Relaxed structures from a DFT study of perovskite SrSnO3; (111) film at -2% biaxial strain

They can include metastable forms, forms that only their symmetry keeps from distorting, and reference structures, such as a clean host or a free molecule. Many lattices were held, and may come from another functional. Learned potentials proposed many of the starting structures, and made any amorphous part.

A crystal, started in the perovskite structure (SrSnO3), relaxed in PBEsol while clamped as a (111) film:
{"group": "P2_1/c", "cell": {"a": 8.008, "b": 5.605, "c": 5.759, "beta": 91.89}, "sites": [["O", "4e", 0.0393, 0.214, 0.2852], ["O", "4e", 0.2499, 0.5747, 0.4808], ["O", "4e", 0.4601, 0.208, 0.2893], ["Sn", "2a", 0, 0, 0], ["Sn", "2b", 0.5, 0, 0], ["Sr", "4e", 0.2498, 0.0092, 0.5372]]}

A crystal, started in the perovskite structure (SrSnO3), relaxed in r2SCAN+rVV10 while clamped as a (111) film:
{"group": "P2_1/c", "cell": {"a": 8.004, "b": 5.596, "c": 5.737, "beta": 91.89}, "sites": [["O", "4e", 0.0357, 0.2174, 0.2821], ["O", "4e", 0.2499, 0.5681, 0.4853], ["O", "4e", 0.4636, 0.2105, 0.2872], ["Sn", "2a", 0, 0, 0], ["Sn", "2b", 0.5, 0, 0], ["Sr", "4e", 0.2497, 0.0077, 0.5316]]}

A crystal, started in the perovskite structure (SrSnO3), relaxed in LDA while clamped as a (111) film:
{"group": "P2_1/c", "cell": {"a": 7.933, "b": 5.552, "c": 5.708, "beta": 91.92}, "sites": [["O", "4e", 0.0396, 0.2139, 0.2853], ["O", "4e", 0.2499, 0.5752, 0.4807], ["O", "4e", 0.4597, 0.2074, 0.2897], ["Sn", "2a", 0, 0, 0], ["Sn", "2b", 0.5, 0, 0], ["Sr", "4e", 0.2498, 0.0096, 0.5381]]}
